Relaxed structures from a DFT study of these cases:
- tetrakis(dimethylamido)hafnium adsorbed on a full inhibitor layer of methanesulfonic acid (bound by MeSO3H → CH3SO3* + ½ H2; 6.1 per nm²) on bare W(110)
- the reaction Hf(NMe2)4 → C8H23HfN4* + H* (by C-H scission; Hf(NMe2)4 = tetrakis(dimethylamido)hafnium) at a full inhibitor layer of methanesulfonic acid (bound by MeSO3H → CH3SO3* + ½ H2; 6.1 per nm²) on bare W(110)
- the reaction Hf(NMe2)4 → Hf(NMe2)3* + NMe2* (Hf(NMe2)4 = tetrakis(dimethylamido)hafnium) at a full inhibitor layer of methanesulfonic acid (bound by MeSO3H → CH3SO3* + ½ H2; 6.1 per nm²) on bare W(110)
- the reaction [CH3O3S]* + Hf(NMe2)4 → NMe2* + [CH3O3S]Hf(NMe2)3* (Hf(NMe2)4 = tetrakis(dimethylamido)hafnium) at a full inhibitor layer of methanesulfonic acid (bound by MeSO3H → CH3SO3* + ½ H2; 6.1 per nm²) on bare W(110)
- tetrakis(dimethylamido)hafnium adsorbed on a full inhibitor layer of methanesulfonic acid (bound by MeSO3H → CH3SO3* + ½ H2; 6.1 per nm²), less one molecule per cell, on bare W(110)
- the reaction Hf(NMe2)4 → C8H23HfN4* + H* (by C-H scission; Hf(NMe2)4 = tetrakis(dimethylamido)hafnium) at a full inhibitor layer of methanesulfonic acid (bound by MeSO3H → CH3SO3* + ½ H2; 6.1 per nm²), less one molecule per cell, on bare W(110)
- the reaction [CH3O3S]* + Hf(NMe2)4 → NMe2* + [CH3O3S]Hf(NMe2)3* (Hf(NMe2)4 = tetrakis(dimethylamido)hafnium) at a full inhibitor layer of methanesulfonic acid (bound by MeSO3H → CH3SO3* + ½ H2; 6.1 per nm²), less one molecule per cell, on bare W(110)
- the reaction Hf(NMe2)4 → Hf(NMe2)3* + NMe2* (Hf(NMe2)4 = tetrakis(dimethylamido)hafnium) at a full inhibitor layer of methanesulfonic acid (bound by MeSO3H → CH3SO3* + ½ H2; 6.1 per nm²), less one molecule per cell, on bare W(110)

They can include metastable forms and reference structures, such as a clean host or a free molecule. Learned potentials proposed many of the starting structures, and made any amorphous part.

A slab (C16H48HfN4O24S8W84), relaxed in r2SCAN+rVV10 with the first 42 atoms held:
185
Lattice="12.9382 0 0 -5.9863 11.47 0 0 0 30" pbc="T T F"
W 3.862 0.273 6
W 11.586 0.819 6
W 6.373 1.365 6
W 1.159 1.912 6
W 8.883 2.458 6
W 3.669 3.004 6
W -1.545 3.55 6
W 6.179 4.096 6
W 0.965 4.643 6
W 8.69 5.189 6
W 3.476 5.735 6
W -1.738 6.281 6
W 5.986 6.827 6
W 0.772 7.374 6
W 8.497 7.92 6
W 3.283 8.466 6
W -1.931 9.012 6
W 5.793 9.558 6
W 0.579 10.104 6
W -4.635 10.651 6
W 3.09 11.197 6
W 0 0 8.235
W 7.724 0.546 8.235
W 2.51 1.092 8.235
W 10.235 1.639 8.235
W 5.021 2.185 8.235
W -0.193 2.731 8.235
W 7.531 3.277 8.235
W 2.317 3.823 8.235
W 10.042 4.37 8.235
W 4.828 4.916 8.235
W -0.386 5.462 8.235
W 7.338 6.008 8.235
W 2.124 6.554 8.235
W -3.09 7.101 8.235
W 4.635 7.647 8.235
W -0.579 8.193 8.235
W 7.145 8.739 8.235
W 1.931 9.285 8.235
W -3.283 9.832 8.235
W 4.441 10.378 8.235
W -0.772 10.924 8.235
W 3.674 3.011 10.445
W -4.659 10.637 10.45
W 3.848 0.269 10.457
W 11.571 0.8 10.47
W 6.368 1.368 10.469
W 1.149 1.909 10.464
W 8.884 2.456 10.475
W -1.535 3.551 10.473
W 6.184 4.093 10.458
W 0.978 4.658 10.468
W 8.708 5.196 10.464
W 3.478 5.736 10.466
W -1.722 6.294 10.477
W 5.992 6.834 10.466
W 0.772 7.381 10.491
W 8.506 7.922 10.473
W 3.281 8.474 10.479
W -1.925 9.002 10.478
W 5.781 9.564 10.474
W 0.573 10.094 10.48
W 3.093 11.194 10.479
W 7.685 0.56 12.628
W 2.479 1.076 12.554
W -0.206 2.714 12.576
W 7.556 3.293 12.638
W 10.087 4.434 12.645
W 4.835 4.88 12.618
W 7.339 6.011 12.628
W 2.173 6.575 12.643
W 7.153 8.756 12.641
W -3.292 9.888 12.646
W -0.814 10.883 12.641
W 12.925 0.02 12.694
W 10.201 1.648 12.674
W 5.052 2.184 12.669
W 2.304 3.816 12.673
W -0.335 5.436 12.679
W -3.116 7.134 12.684
W 4.689 7.628 12.657
W 1.931 9.289 12.701
W 4.43 10.379 12.724
W -0.582 8.172 12.768
H 3.295 2.353 13.619
O 7.412 0.67 14.766
O 2.154 3.994 14.847
O 7.099 6.014 14.844
O 2.163 6.436 14.843
O 7.355 8.722 14.805
O -3.409 9.851 14.84
O -0.747 11.022 14.806
O 9.945 1.919 14.86
O 5.334 1.993 14.888
O 7.847 3.277 14.878
O 10.039 4.369 14.864
O 4.898 4.907 14.856
O 0.02 5.239 14.911
O -3.472 7.409 14.875
O 4.997 7.352 14.854
O -0.63 8.091 14.938
O 1.99 9.432 14.866
O 4.303 10.144 14.905
O 0.143 0.066 14.964
S 6.016 0.724 15.232
S 5.678 6.1 15.227
S -4.17 8.66 15.246
S 9.27 3.176 15.253
S 1.448 5.221 15.274
S 3.099 9.866 15.747
O -0.027 2.312 15.979
H 2.749 1.813 16.138
S -0.004 0.88 16.16
H 10.644 0.584 16.342
H 3.312 7.594 16.335
S -0.642 8.163 16.424
H 4.011 3.126 16.489
H -2.525 6.702 16.607
H -1.012 5.823 16.708
O 2.784 10.943 16.655
C 3.49 8.532 16.842
C 3.282 2.411 16.869
O -1.381 9.306 16.929
C 11.483 0.39 16.997
C 6.082 0.669 16.978
C 9.301 3.141 17.013
C 1.564 5.17 17.023
C 5.729 6.076 16.993
C -1.524 6.726 17.02
O 0.685 8.04 17.002
C -4.297 8.686 16.997
O 1.095 0.476 17.137
H 4.535 8.655 17.118
H 7.926 9.469 17.235
H 5.571 10.801 17.229
H 5.058 0.667 17.334
H 6.621 1.553 17.316
H 8.887 2.186 17.336
H 10.343 3.231 17.313
H 1.042 4.275 17.349
H 2.626 5.091 17.253
H 6.277 5.179 17.277
H 6.241 6.972 17.338
H 8.284 7.71 17.318
H 0.61 11.225 17.262
H 8.72 3.985 17.38
H 1.149 6.095 17.421
H 4.712 6.055 17.378
H -3.308 8.909 17.396
H 2.825 8.651 17.691
H 11.406 0.971 17.915
N 3.057 2.249 18.113
H -1.534 6.827 18.106
H -0.488 3.095 18.328
H 4.567 3.681 18.53
H -2.022 10.956 18.538
C 3.824 3.065 19.046
Hf 1.367 0.905 19.174
H 6.343 9.162 19.234
C -0.38 3.387 19.379
H -0.116 4.455 19.392
H 3.14 3.704 19.61
C -1.972 10.908 19.627
H -4.893 9.406 19.681
H 4.727 11.042 19.739
H 4.324 2.409 19.761
H -1.368 3.294 19.86
C 7.019 9.682 19.938
H -1.886 9.841 19.876
N 6.844 11.117 19.909
H -1.035 11.391 19.948
N 0.62 2.577 20.042
N 2.843 0.028 20.24
H 11.377 1.075 20.408
C 5.522 11.462 20.378
H 6.803 9.271 20.938
C 0.798 2.969 21.422
H 5.345 11.075 21.394
H 1.097 4.024 21.503
C -3.249 11.177 21.647
H -3.185 10.091 21.814
H 1.573 2.367 21.9
H 1.78 0.046 22.049
H -0.13 2.849 22.003
H 3.541 0.174 22.236

A slab (C16H48HfN4O24S8W84), relaxed in r2SCAN+rVV10 with the first 42 atoms held:
185
Lattice="12.9382 0 0 -5.9863 11.47 0 0 0 30" pbc="T T F"
W 3.862 0.273 6
W 11.586 0.819 6
W 6.373 1.365 6
W 1.159 1.912 6
W 8.883 2.458 6
W 3.669 3.004 6
W -1.545 3.55 6
W 6.179 4.096 6
W 0.965 4.643 6
W 8.69 5.189 6
W 3.476 5.735 6
W -1.738 6.281 6
W 5.986 6.827 6
W 0.772 7.374 6
W 8.497 7.92 6
W 3.283 8.466 6
W -1.931 9.012 6
W 5.793 9.558 6
W 0.579 10.104 6
W -4.635 10.651 6
W 3.09 11.197 6
W 0 0 8.235
W 7.724 0.546 8.235
W 2.51 1.092 8.235
W 10.235 1.639 8.235
W 5.021 2.185 8.235
W -0.193 2.731 8.235
W 7.531 3.277 8.235
W 2.317 3.823 8.235
W 10.042 4.37 8.235
W 4.828 4.916 8.235
W -0.386 5.462 8.235
W 7.338 6.008 8.235
W 2.124 6.554 8.235
W -3.09 7.101 8.235
W 4.635 7.647 8.235
W -0.579 8.193 8.235
W 7.145 8.739 8.235
W 1.931 9.285 8.235
W -3.283 9.832 8.235
W 4.441 10.378 8.235
W -0.772 10.924 8.235
W 1.157 1.922 10.45
W 3.674 3.014 10.445
W -4.657 10.635 10.438
W 3.852 0.272 10.456
W 11.572 0.796 10.458
W 6.369 1.369 10.473
W 8.887 2.454 10.483
W -1.538 3.555 10.474
W 6.188 4.091 10.459
W 0.975 4.663 10.468
W 8.709 5.195 10.469
W 3.476 5.739 10.466
W -1.723 6.295 10.482
W 5.995 6.829 10.471
W 0.772 7.386 10.496
W 8.505 7.917 10.477
W 3.279 8.476 10.483
W -1.926 9.003 10.481
W 5.774 9.545 10.456
W 0.574 10.095 10.485
W 3.091 11.193 10.484
W 12.918 0.011 12.577
W 7.678 0.567 12.638
W 2.454 1.078 12.554
W -0.201 2.696 12.567
W 7.564 3.292 12.645
W 4.831 4.881 12.617
W 7.339 6.013 12.641
W 7.147 8.762 12.649
W -3.302 9.892 12.647
W -0.822 10.89 12.643
W 10.218 1.637 12.696
W 5.045 2.189 12.673
W 2.297 3.823 12.673
W 10.094 4.427 12.659
W -0.335 5.43 12.683
W 2.173 6.579 12.654
W -3.121 7.131 12.691
W 4.687 7.63 12.662
W 1.937 9.298 12.719
W 4.454 10.381 12.733
W -0.583 8.18 12.782
H 3.286 2.372 13.593
O 7.37 0.695 14.769
O 4.877 4.905 14.809
O 7.356 8.765 14.833
O -3.395 9.844 14.825
O -0.775 11.042 14.796
O 9.963 1.888 14.856
O 5.284 2.008 14.881
O 7.865 3.263 14.868
O 2.12 3.971 14.854
O 10.056 4.334 14.883
O 0.01 5.237 14.908
O 7.072 6.015 14.852
O 2.163 6.412 14.853
O 4.977 7.347 14.853
O -3.495 7.409 14.895
O -0.636 8.116 14.92
O 2.051 9.524 14.862
O 4.386 10.166 14.873
S 5.976 0.751 15.247
S 5.647 6.088 15.231
S 9.283 3.137 15.267
S 1.437 5.208 15.296
S -4.168 8.671 15.271
H 1.902 1.905 15.598
S 3.178 9.958 15.735
H 3.024 0.527 15.847
C 2.163 1.067 16.245
H 3.277 7.691 16.343
H 1.319 0.391 16.37
S -0.611 8.201 16.415
O 2.914 11.075 16.601
H -1.002 5.868 16.692
H -2.506 6.767 16.658
C 3.516 8.623 16.837
O 0.73 8.07 16.947
O -1.334 9.351 16.92
H 5.905 11.078 16.908
C 6.045 0.679 16.993
C 9.285 3.052 17.022
C 1.532 5.152 17.044
C 5.647 6.011 16.989
C -1.489 6.774 17.03
C -4.242 8.755 17.018
H 4.568 8.698 17.095
H 0.83 11.424 17.243
H 8.84 2.095 17.292
H 10.323 3.089 17.349
H 2.555 4.864 17.281
H 6.118 5.067 17.257
H 4.616 6.032 17.335
H -4.85 9.622 17.28
H 5.077 0.348 17.358
H 6.286 1.678 17.35
H 8.721 3.898 17.409
H 0.86 4.372 17.397
H 1.269 6.14 17.419
H 6.199 6.862 17.381
H 8.242 7.835 17.381
H -3.223 8.887 17.379
H 12.179 1.173 17.684
O 3.636 2.689 17.678
H 2.874 8.782 17.698
S 2.589 1.714 17.815
C 11.867 0.143 17.872
H -1.456 6.866 18.116
H 10.816 0.153 18.189
H 6.217 9.034 18.24
O 1.336 2.244 18.445
O 2.944 0.553 18.697
N 6.737 10.984 18.87
C 6.26 9.65 19.152
H 5.234 9.659 19.557
H 6.912 9.148 19.869
H -2.732 9.921 19.925
Hf 1.109 0.599 20.011
H 3.826 2.817 19.955
H 10.542 1.721 20.735
H -3.612 8.567 20.66
H -1.004 3.671 20.754
C -3.242 9.591 20.833
H 11.246 0.126 21.037
N -0.297 1.7 21.027
C 3.65 2.656 21.015
H 0.732 3.533 21.047
N -4.321 10.49 21.188
C 11.317 1.182 21.303
C -0.238 3.114 21.318
N 2.695 1.913 21.393
H -2.489 9.524 21.635
H 4.315 3.14 21.736
H 7.512 9.046 22.27
H 11.059 1.28 22.37
H -0.417 3.328 22.385
C -4.995 10.054 22.388
H 7.132 10.737 22.65
C 2.517 1.71 22.824
H 2.753 0.671 23.054
H 1.467 1.866 23.074
H -4.308 9.999 23.249
H 3.152 2.377 23.415

A slab (C8H24O24S8W84), relaxed in r2SCAN+rVV10 with the first 42 atoms held:
148
Lattice="12.9382 0 0 -5.9863 11.47 0 0 0 25" pbc="T T F"
W 3.862 0.273 6
W 11.586 0.819 6
W 6.373 1.365 6
W 1.159 1.912 6
W 8.883 2.458 6
W 3.669 3.004 6
W -1.545 3.55 6
W 6.179 4.096 6
W 0.965 4.643 6
W 8.69 5.189 6
W 3.476 5.735 6
W -1.738 6.281 6
W 5.986 6.827 6
W 0.772 7.374 6
W 8.497 7.92 6
W 3.283 8.466 6
W -1.931 9.012 6
W 5.793 9.558 6
W 0.579 10.104 6
W -4.635 10.651 6
W 3.09 11.197 6
W 0 0 8.235
W 7.724 0.546 8.235
W 2.51 1.092 8.235
W 10.235 1.639 8.235
W 5.021 2.185 8.235
W -0.193 2.731 8.235
W 7.531 3.277 8.235
W 2.317 3.823 8.235
W 10.042 4.37 8.235
W 4.828 4.916 8.235
W -0.386 5.462 8.235
W 7.338 6.008 8.235
W 2.124 6.554 8.235
W -3.09 7.101 8.235
W 4.635 7.647 8.235
W -0.579 8.193 8.235
W 7.145 8.739 8.235
W 1.931 9.285 8.235
W -3.283 9.832 8.235
W 4.441 10.378 8.235
W -0.772 10.924 8.235
W 1.161 1.923 10.446
W 3.681 3.014 10.425
W -4.657 10.638 10.443
W 3.851 0.274 10.453
W 11.571 0.796 10.456
W 6.373 1.363 10.473
W 8.883 2.452 10.483
W -1.538 3.553 10.473
W 6.188 4.089 10.458
W 0.973 4.664 10.464
W 8.708 5.196 10.469
W 3.476 5.738 10.467
W -1.725 6.299 10.485
W 5.992 6.83 10.473
W 0.772 7.381 10.5
W 8.504 7.921 10.479
W 3.277 8.472 10.488
W -1.927 9.003 10.477
W 5.776 9.549 10.459
W 0.573 10.087 10.487
W 3.088 11.19 10.484
W 2.494 1.102 12.542
W 12.916 0.008 12.587
W -0.2 2.708 12.554
W 2.317 3.791 12.631
W 4.821 4.854 12.623
W 7.334 6.01 12.64
W -3.303 9.888 12.641
W -0.825 10.888 12.638
W 7.666 0.564 12.657
W 10.201 1.635 12.672
W 5.02 2.188 12.652
W 7.562 3.287 12.656
W 10.09 4.43 12.661
W -0.332 5.433 12.687
W 2.176 6.559 12.677
W -3.128 7.138 12.703
W 4.682 7.622 12.663
W 7.147 8.763 12.655
W 1.937 9.281 12.737
W 4.448 10.38 12.729
W -0.576 8.172 12.806
O 7.272 0.717 14.79
O 9.966 1.872 14.801
O 5.162 2.003 14.805
O 2.133 3.831 14.759
O 4.887 4.908 14.811
O 7.067 6.03 14.837
O 4.962 7.349 14.832
O 7.356 8.783 14.813
O -3.412 9.894 14.803
O 4.39 10.218 14.849
O -0.842 11.03 14.767
O 7.889 3.256 14.878
O 10.076 4.311 14.853
O 0.031 5.122 14.864
O 2.184 6.271 14.861
O -3.489 7.46 14.887
O -0.629 8.056 14.87
O 2.075 9.526 14.861
H 0.746 0.33 15.031
H 0.147 2.037 15.038
S 5.863 0.762 15.23
S 5.645 6.1 15.232
S 9.311 3.117 15.277
S 1.458 5.05 15.279
S -4.17 8.719 15.281
H 11.944 0.693 15.429
C 0.034 1.04 15.483
S 3.188 10.023 15.733
H 3.413 7.783 16.4
S -0.554 8.089 16.386
O 2.887 11.165 16.542
H -1.063 5.772 16.594
H -2.516 6.768 16.663
O 0.799 7.874 16.844
C 3.566 8.741 16.878
O -1.205 9.268 16.907
C 5.81 0.751 16.971
C 9.403 2.998 17.015
C 1.523 4.874 17.011
C 5.653 6.067 16.986
C -1.483 6.694 16.979
C -4.248 8.831 17.017
H 4.754 0.78 17.246
S 0.484 1.23 17.221
O 1.903 1.553 17.229
H 2.537 4.552 17.242
H 4.596 8.91 17.19
H 6.341 1.635 17.32
H 8.876 2.086 17.294
H 10.464 2.899 17.272
H 0.829 4.068 17.283
H 6.187 5.168 17.285
H 4.623 6.039 17.334
H 6.151 6.964 17.346
H -4.862 9.71 17.256
H 0.295 11.301 17.309
H 8.955 3.89 17.45
H 8.249 7.909 17.392
H -3.226 8.967 17.371
H 1.27 5.835 17.454
O -0.371 2.342 17.658
H 2.872 8.873 17.702
O -5.842 11.416 17.825
H -1.393 6.746 18.064

A slab (C16H48HfN4O24S8W84), relaxed in r2SCAN+rVV10 with the first 42 atoms held:
185
Lattice="12.9382 0 0 -5.9863 11.47 0 0 0 30" pbc="T T F"
W 3.862 0.273 6
W 11.586 0.819 6
W 6.373 1.365 6
W 1.159 1.912 6
W 8.883 2.458 6
W 3.669 3.004 6
W -1.545 3.55 6
W 6.179 4.096 6
W 0.965 4.643 6
W 8.69 5.189 6
W 3.476 5.735 6
W -1.738 6.281 6
W 5.986 6.827 6
W 0.772 7.374 6
W 8.497 7.92 6
W 3.283 8.466 6
W -1.931 9.012 6
W 5.793 9.558 6
W 0.579 10.104 6
W -4.635 10.651 6
W 3.09 11.197 6
W 0 0 8.235
W 7.724 0.546 8.235
W 2.51 1.092 8.235
W 10.235 1.639 8.235
W 5.021 2.185 8.235
W -0.193 2.731 8.235
W 7.531 3.277 8.235
W 2.317 3.823 8.235
W 10.042 4.37 8.235
W 4.828 4.916 8.235
W -0.386 5.462 8.235
W 7.338 6.008 8.235
W 2.124 6.554 8.235
W -3.09 7.101 8.235
W 4.635 7.647 8.235
W -0.579 8.193 8.235
W 7.145 8.739 8.235
W 1.931 9.285 8.235
W -3.283 9.832 8.235
W 4.441 10.378 8.235
W -0.772 10.924 8.235
W 11.589 0.82 10.435
W 3.659 2.989 10.447
W 3.856 0.269 10.478
W 6.374 1.35 10.476
W 1.162 1.901 10.467
W 8.874 2.457 10.465
W -1.543 3.572 10.456
W 6.185 4.085 10.455
W 0.962 4.653 10.467
W 8.701 5.192 10.474
W 3.474 5.739 10.457
W -1.732 6.292 10.484
W 5.988 6.828 10.468
W 0.768 7.389 10.498
W 8.501 7.921 10.475
W 3.275 8.465 10.471
W -1.92 9.01 10.49
W 5.787 9.563 10.462
W 0.583 10.09 10.5
W -4.62 10.654 10.456
W 3.088 11.181 10.462
W 10.227 1.625 12.545
W 5.034 2.174 12.627
W -0.233 2.745 12.568
W 2.275 3.817 12.631
W 4.799 4.868 12.597
W 7.307 5.996 12.633
W 2.158 6.593 12.639
W 7.161 8.75 12.643
W 4.456 10.371 12.597
W 12.907 0.024 12.686
W 7.724 0.565 12.681
W 7.552 3.293 12.651
W 10.052 4.38 12.678
W -0.367 5.438 12.69
W -3.116 7.099 12.67
W 4.673 7.652 12.668
W 1.973 9.304 12.733
W -3.279 9.872 12.657
W -0.8 10.887 12.672
W 2.482 1.113 12.767
W -0.575 8.186 12.783
H 10.681 1.656 14.543
N 12.379 0.347 14.616
H -0.568 2.529 14.561
O 5.29 2.063 14.727
O 2.139 4.004 14.729
O 7.375 0.725 14.821
O 4.789 4.92 14.776
O 2.155 6.433 14.817
O 7.401 8.578 14.784
O -0.772 11.093 14.827
O 2.548 1.183 14.905
C 11.768 1.599 14.858
O 7.663 3.385 14.915
O 0.017 5.242 14.909
O 6.982 6.009 14.868
O -3.442 7.263 14.858
O 4.913 7.369 14.851
O -0.635 8.099 14.933
O -3.374 9.711 14.866
O 10.001 4.079 14.961
O 2.105 9.555 14.978
S 5.951 0.837 15.231
S 5.553 6.091 15.225
S -4.134 8.511 15.246
S 1.457 5.206 15.251
S 8.883 3.489 15.717
H -5.159 10.843 15.802
C 6.72 11.077 15.816
H 11.685 1.821 15.927
H 6.147 10.154 15.881
O 3.914 10.903 15.992
S 2.782 9.958 16.204
S 2.388 1.693 16.313
H 3.144 7.67 16.334
O 9.242 2.22 16.374
S -0.596 8.135 16.426
H -2.413 6.596 16.529
O 1.029 2.12 16.583
H 8.236 5.522 16.618
H 12.506 0.224 16.693
O 3.403 2.656 16.693
H -0.875 5.808 16.834
O 0.747 7.987 16.945
H -2.563 11.082 16.871
C 5.868 0.986 16.96
C 1.632 5.102 16.985
C 5.479 5.995 16.982
C -1.46 6.697 17.03
C -4.267 8.481 17.001
C 3.424 8.501 16.969
H 4.501 8.623 17.035
O -1.318 9.271 16.968
H -1.609 3.399 17.143
C 8.55 4.58 17.053
H 5.011 1.628 17.152
H 2.668 4.818 17.155
O 1.937 10.634 17.213
C 2.702 0.275 17.344
H 6.791 1.439 17.316
H 1.006 4.278 17.315
H 5.779 4.986 17.256
H 4.448 6.165 17.281
H 8.386 7.474 17.295
H 7.895 9.188 17.28
H 1.358 6.067 17.405
H 6.129 6.749 17.421
H -3.297 8.758 17.412
H -0.234 11.455 17.364
H -4.221 11.229 17.521
H 9.468 4.681 17.627
H 7.772 4.126 17.665
H 2.962 8.422 17.945
Hf 9.585 0.652 17.982
H -1.575 6.861 18.101
C -1.382 3.212 18.192
H 3.085 0.66 18.287
H -0.292 3.235 18.297
H 6.388 10.852 18.491
N 11.045 1.944 18.664
H 5.932 9.142 18.699
H -1.774 4.053 18.794
C 5.778 10.169 19.083
N 4.388 10.549 19.054
H 0.871 11.033 19.246
N 8.126 1.251 19.297
H 6.057 1.073 19.703
H 9.066 3.093 19.714
C 6.991 0.495 19.791
H 7.302 3.089 19.942
H 2.577 9.904 19.919
H -0.268 1.669 20
C 11.574 1.754 20.011
C 8.222 2.491 20.049
H 3.874 8.705 19.951
C 3.653 9.782 20.037
H 6.178 10.177 20.11
H 11.156 0.867 20.482
H 11.329 2.62 20.646
H 7.116 0.258 20.858
H 8.346 2.301 21.126
H 3.919 10.075 21.066

A slab (C16H48HfN4O24S8W84), relaxed in r2SCAN+rVV10 with the first 42 atoms held:
185
Lattice="12.9382 0 0 -5.9863 11.47 0 0 0 30" pbc="T T F"
W 3.862 0.273 6
W 11.586 0.819 6
W 6.373 1.365 6
W 1.159 1.912 6
W 8.883 2.458 6
W 3.669 3.004 6
W -1.545 3.55 6
W 6.179 4.096 6
W 0.965 4.643 6
W 8.69 5.189 6
W 3.476 5.735 6
W -1.738 6.281 6
W 5.986 6.827 6
W 0.772 7.374 6
W 8.497 7.92 6
W 3.283 8.466 6
W -1.931 9.012 6
W 5.793 9.558 6
W 0.579 10.104 6
W -4.635 10.651 6
W 3.09 11.197 6
W 0 0 8.235
W 7.724 0.546 8.235
W 2.51 1.092 8.235
W 10.235 1.639 8.235
W 5.021 2.185 8.235
W -0.193 2.731 8.235
W 7.531 3.277 8.235
W 2.317 3.823 8.235
W 10.042 4.37 8.235
W 4.828 4.916 8.235
W -0.386 5.462 8.235
W 7.338 6.008 8.235
W 2.124 6.554 8.235
W -3.09 7.101 8.235
W 4.635 7.647 8.235
W -0.579 8.193 8.235
W 7.145 8.739 8.235
W 1.931 9.285 8.235
W -3.283 9.832 8.235
W 4.441 10.378 8.235
W -0.772 10.924 8.235
W 11.591 0.814 10.435
W 3.657 2.989 10.447
W -4.608 10.651 10.444
W 3.859 0.269 10.472
W 6.369 1.349 10.476
W 1.165 1.917 10.456
W 8.861 2.46 10.451
W -1.546 3.57 10.459
W 6.18 4.087 10.454
W 0.959 4.654 10.471
W 8.699 5.191 10.473
W 3.471 5.742 10.459
W -1.729 6.289 10.482
W 5.986 6.831 10.468
W 0.772 7.389 10.502
W 8.506 7.912 10.467
W 3.283 8.48 10.488
W -1.916 9.007 10.486
W 5.782 9.558 10.465
W 0.59 10.093 10.503
W 3.09 11.18 10.475
W 10.207 1.641 12.514
W -0.003 0.027 12.578
W 5.021 2.178 12.627
W -0.23 2.732 12.589
W 7.535 3.291 12.644
W 2.271 3.81 12.629
W 4.792 4.876 12.592
W 7.305 5.992 12.636
W 2.162 6.599 12.646
W 7.176 8.718 12.619
W -3.279 9.864 12.644
W 7.705 0.568 12.693
W 10.05 4.383 12.682
W -0.367 5.426 12.69
W -3.105 7.085 12.668
W 4.681 7.678 12.681
W 1.992 9.33 12.749
W 4.514 10.409 12.716
W -0.8 10.891 12.664
W 2.463 1.1 12.761
W -0.576 8.184 12.774
N 11.782 0.013 14.376
H 10.372 1.675 14.442
H -0.691 2.175 14.532
C 11.445 1.38 14.696
O 5.225 2.06 14.731
O 2.141 3.983 14.727
O 7.419 8.517 14.738
O 4.77 4.922 14.775
O 2.153 6.411 14.829
O -0.819 11.083 14.815
O 7.315 0.733 14.855
O 2.531 1.112 14.87
O 7.618 3.397 14.911
O 0.017 5.222 14.905
O 6.967 5.997 14.873
O -3.404 7.257 14.868
O 4.907 7.373 14.865
O -0.642 8.106 14.895
O -3.4 9.709 14.864
O 9.97 4.031 14.971
O 2.029 9.549 15.014
S 5.884 0.832 15.24
S 5.539 6.088 15.23
S -4.129 8.489 15.236
S 1.454 5.18 15.254
H -5.523 10.758 15.502
C 6.331 10.81 15.573
S 8.828 3.487 15.729
H 5.918 9.812 15.67
H 11.346 1.521 15.779
H -1.891 6.02 16.028
O 3.719 10.947 16.134
S 2.205 1.593 16.259
S 2.631 9.941 16.282
O 0.82 2.004 16.375
O 9.139 2.223 16.417
H 3.063 7.662 16.37
S -0.655 8.062 16.391
H 6.088 11.39 16.462
H 8.272 5.563 16.597
O 3.178 2.541 16.76
C -1.526 6.568 16.886
O 0.678 7.902 16.929
H -2.723 11.045 16.947
C 5.733 0.966 16.966
C 8.529 4.61 17.045
C 1.612 5.051 16.988
C 5.454 5.989 16.987
C -4.339 8.457 16.985
C 3.343 8.494 17.005
H 4.418 8.644 17.026
O -1.396 9.174 16.955
H 4.842 1.57 17.13
H -1.634 3.266 17.097
H 2.639 4.744 17.169
H 7.767 9.115 17.224
H -4.488 11.047 17.222
C 2.408 0.16 17.28
H 0.959 4.239 17.3
H 5.747 4.98 17.265
H 4.422 6.168 17.275
H 8.354 7.435 17.261
O 1.735 10.548 17.284
H 6.623 1.454 17.363
H -0.825 5.959 17.449
H 1.353 6.016 17.418
H 6.105 6.74 17.432
H -3.409 8.783 17.446
H -0.343 11.429 17.36
H -2.34 6.868 17.538
H 9.448 4.667 17.624
H 7.726 4.203 17.656
Hf 9.414 0.653 18.049
H 2.93 8.391 18.002
C -1.427 3.121 18.157
H 2.548 0.527 18.296
H -0.338 3.07 18.264
H 6.196 10.853 18.457
N 10.906 1.923 18.695
H -1.758 4.019 18.712
H 5.765 9.15 18.755
C 5.62 10.19 19.106
N 4.226 10.559 19.127
N 7.941 1.266 19.342
H 0.69 11.046 19.313
H 5.863 1.097 19.708
H 8.897 3.104 19.736
C 6.795 0.525 19.833
H 7.126 3.135 19.912
H 3.704 8.721 20.033
H -0.451 1.626 20.078
C 11.396 1.772 20.06
C 8.034 2.525 20.063
C 3.525 9.804 20.14
H 2.449 9.966 20.084
H 6.069 10.242 20.11
H 10.923 0.93 20.563
H 11.188 2.679 20.648
H 6.898 0.319 20.909
H 8.125 2.363 21.148
H 3.859 10.074 21.155
